Relaxed crystal structures

Ti5S2 (C2/c), relaxed in r2SCAN:
{"group": "C2/c", "cell": {"a": 12.721, "b": 5.626, "c": 6.013, "beta": 96.78}, "sites": [["Ti", "4e", 0, 0.0957, 0.25], ["Ti", "8f", 0.0938, 0.4077, 0.9316], ["Ti", "8f", 0.2173, 0.1177, 0.2873], ["S", "8f", 0.105, 0.2028, 0.5881]]}

Ti4V3 (P21/m), relaxed in r2SCAN:
{"group": "P2_1/m", "cell": {"a": 6.978, "b": 4.491, "c": 7.825, "beta": 112.19}, "sites": [["Ti", "2e", -0.0004, 0.25, 0.2529], ["Ti", "2e", 0.1751, 0.25, 0.973], ["Ti", "2e", 0.2886, 0.25, 0.6713], ["Ti", "2e", 0.7259, 0.25, 0.8126], ["V", "2e", 0.427, 0.25, 0.3916], ["V", "2e", 0.5818, 0.25, 0.1089], ["V", "2e", 0.8566, 0.25, 0.5326]]}

Ti4V3 (P21/m), relaxed in PBEsol:
{"group": "P2_1/m", "cell": {"a": 6.981, "b": 4.147, "c": 7.845, "beta": 112.49}, "sites": [["Ti", "2e", 0.0184, 0.25, 0.2563], ["Ti", "2e", 0.1791, 0.25, 0.963], ["Ti", "2e", 0.2995, 0.25, 0.6722], ["Ti", "2e", 0.7264, 0.25, 0.8031], ["V", "2e", 0.4585, 0.25, 0.4062], ["V", "2e", 0.5838, 0.25, 0.0934], ["V", "2e", 0.8828, 0.25, 0.5272]]}

Ti4Sb3 (I-43d), relaxed in r2SCAN:
{"group": "I-43d", "cell": {"a": 8.19}, "sites": [["Ti", "16c", 0.082, 0.082, 0.082], ["Sb", "12a", 0.375, 0, 0.25]]}

Ti3Tc2Al (P-3m1), relaxed in r2SCAN:
{"group": "P-3m1", "cell": {"a": 4.388, "c": 5.438}, "sites": [["Al", "1a", 0, 0, 0], ["Tc", "2d", "1/3", "2/3", 0.3218], ["Ti", "1b", 0, 0, 0.5], ["Ti", "2d", "1/3", "2/3", 0.8156]]}

Ti2RuAl (P4/mmm), relaxed in r2SCAN:
{"group": "P4/mmm", "cell": {"a": 3.139, "c": 6.145}, "sites": [["Ti", "2g", 0, 0, 0.2375], ["Ru", "1c", 0.5, 0.5, 0], ["Al", "1d", 0.5, 0.5, 0.5]]}
